Relaxed surfaces of HfTe (P4/nmm)

Miller indices refer to the conventional cell with roughly a = 3.7 Å, c = 7.3 Å. A slab's termination, or an adsorbate's site, needn't be the most stable one. Unless it was free, the lattice is the bulk crystal's, which may come from another functional.

A (001) slab (2 Hf and 2 Te atoms), relaxed in RPBE:
4
Lattice="3.7077 0 0 0 3.7077 0 0 0 19.3957" pbc="T T F"
Te 2.781 2.781 7.436
Hf 0.927 0.927 8.852
Hf 2.781 2.781 10.543
Te 0.927 0.927 11.96

A (001) slab with N added as an adsorbate (4 Hf, 1 N and 4 Te atoms), relaxed in RPBE with the first 4 atoms held:
9
Lattice="3.7077 3.7077 0 -3.7077 3.7077 0 0 0 19.3957" pbc="T T F"
Te -0.927 2.781 6.186
Te 2.781 2.781 6.186
Hf 0.927 0.927 7.602
Hf 0.927 4.635 7.602
Hf -0.927 2.946 9.497
Hf -0.927 6.323 9.497
N -0.927 4.635 10.724
Te 0.535 0.927 11.179
Te 1.319 4.635 11.179

A (001) slab with N added as an adsorbate (4 Hf, 1 N and 4 Te atoms), relaxed in RPBE with the first 4 atoms held:
9
Lattice="3.7077 3.7077 0 -3.7077 3.7077 0 0 0 19.3957" pbc="T T F"
Te -0.927 2.781 6.186
Te 2.781 2.781 6.186
Hf 0.927 0.927 7.602
Hf 0.927 4.635 7.602
Hf -0.927 2.781 9.321
Hf 2.781 2.781 9.277
Te 0.927 0.927 10.705
Te 0.927 4.635 10.705
N 2.781 2.781 11.219

A (001) slab with N added as an adsorbate (4 Hf, 1 N and 4 Te atoms), relaxed in RPBE with the first 4 atoms held:
9
Lattice="3.7077 3.7077 0 -3.7077 3.7077 0 0 0 19.3957" pbc="T T F"
Te -0.927 2.781 6.186
Te 2.781 2.781 6.186
Hf 0.927 0.927 7.602
Hf 0.927 4.635 7.602
N -0.927 4.635 8.606
Hf -0.927 2.791 9.586
Hf -0.927 6.479 9.586
Te 0.876 0.927 11.088
Te 0.978 4.635 11.088

A (001) slab (4 Hf and 4 Te atoms), relaxed in RPBE with the first 4 atoms held:
8
Lattice="3.7077 3.7077 0 -3.7077 3.7077 0 0 0 19.3957" pbc="T T F"
Te -0.927 2.781 6.186
Te 2.781 2.781 6.186
Hf 0.927 0.927 7.602
Hf 0.927 4.635 7.602
Hf -0.927 2.781 9.288
Hf 2.781 2.781 9.288
Te -2.779 4.635 10.713
Te 0.925 4.635 10.713

A (001) slab (2 Hf and 2 Te atoms), relaxed in r2SCAN:
4
Lattice="3.7077 0 0 0 3.7077 0 0 0 19.3066" pbc="T T F"
Te 2.781 2.781 7.448
Hf 0.927 0.927 8.813
Hf 2.781 2.781 10.494
Te 0.927 0.927 11.859

A (001) slab with H added as an adsorbate (1 H, 4 Hf and 4 Te atoms), relaxed in r2SCAN with the first 4 atoms held:
9
Lattice="3.7077 3.7077 0 -3.7077 3.7077 0 0 0 19.3066" pbc="T T F"
Te -0.927 2.781 6.198
Te 2.781 2.781 6.198
Hf 0.927 0.927 7.563
Hf 0.927 4.635 7.563
H -0.927 0.927 8.441
Hf -0.927 2.816 9.28
Hf -0.927 6.453 9.28
Te 0.927 0.927 10.673
Te 0.927 4.635 10.673

A (001) slab with H added as an adsorbate (1 H, 4 Hf and 4 Te atoms), relaxed in r2SCAN with the first 4 atoms held:
9
Lattice="3.7077 3.7077 0 -3.7077 3.7077 0 0 0 19.3066" pbc="T T F"
Te -0.927 2.781 6.198
Te 2.781 2.781 6.198
Hf 0.927 0.927 7.563
Hf 0.927 4.635 7.563
Hf -0.928 2.78 9.278
Hf 2.782 2.782 9.358
Te 0.928 0.928 10.585
Te 0.926 4.634 10.585
H 2.781 2.781 11.201

A (001) slab with N added as an adsorbate (4 Hf, 1 N and 4 Te atoms), relaxed in r2SCAN with the first 4 atoms held:
9
Lattice="3.7077 3.7077 0 -3.7077 3.7077 0 0 0 19.3066" pbc="T T F"
Te -0.927 2.781 6.198
Te 2.781 2.781 6.198
Hf 0.927 0.927 7.563
Hf 0.927 4.635 7.563
Hf -0.927 3.009 9.346
Hf -0.927 6.26 9.346
N -0.927 4.635 10.64
Te 0.544 0.927 10.765
Te 1.31 4.635 10.765

A (001) slab with N added as an adsorbate (4 Hf, 1 N and 4 Te atoms), relaxed in r2SCAN with the first 4 atoms held:
9
Lattice="3.7077 3.7077 0 -3.7077 3.7077 0 0 0 19.3066" pbc="T T F"
Te -0.927 2.781 6.198
Te 2.781 2.781 6.198
Hf 0.927 0.927 7.563
Hf 0.927 4.635 7.563
Hf 2.781 2.781 9.223
Hf -0.927 2.781 9.274
Te 0.927 0.927 10.592
Te 0.927 4.635 10.592
N 2.781 2.781 11.13

A (001) slab with N added as an adsorbate (4 Hf, 1 N and 4 Te atoms), relaxed in r2SCAN with the first 4 atoms held:
9
Lattice="3.7077 3.7077 0 -3.7077 3.7077 0 0 0 19.3066" pbc="T T F"
Te -0.927 2.781 6.198
Te 2.781 2.781 6.198
Hf 0.927 0.927 7.563
Hf 0.927 4.635 7.563
Hf -0.927 2.76 9.219
Hf -0.927 6.428 9.273
Te 0.869 0.904 10.592
Te 0.985 4.612 10.592
N -0.927 2.48 11.123

A (001) slab with N added as an adsorbate (4 Hf, 1 N and 4 Te atoms), relaxed in r2SCAN with the first 4 atoms held:
9
Lattice="3.7077 3.7077 0 -3.7077 3.7077 0 0 0 19.3066" pbc="T T F"
Te -0.927 2.781 6.198
Te 2.781 2.781 6.198
Hf 0.927 0.927 7.563
Hf 0.927 4.635 7.563
N -0.927 4.635 8.544
Hf -0.927 2.799 9.498
Hf -0.927 6.47 9.498
Te 0.865 0.927 10.955
Te 0.988 4.635 10.955

A (001) slab (4 Hf and 4 Te atoms), relaxed in r2SCAN with the first 4 atoms held:
8
Lattice="3.7077 3.7077 0 -3.7077 3.7077 0 0 0 19.3066" pbc="T T F"
Te -0.927 2.781 6.198
Te 2.781 2.781 6.198
Hf 0.927 0.927 7.563
Hf 0.927 4.635 7.563
Hf -0.927 2.78 9.238
Hf 2.781 2.781 9.238
Te 0.927 0.927 10.614
Te 0.927 4.635 10.614
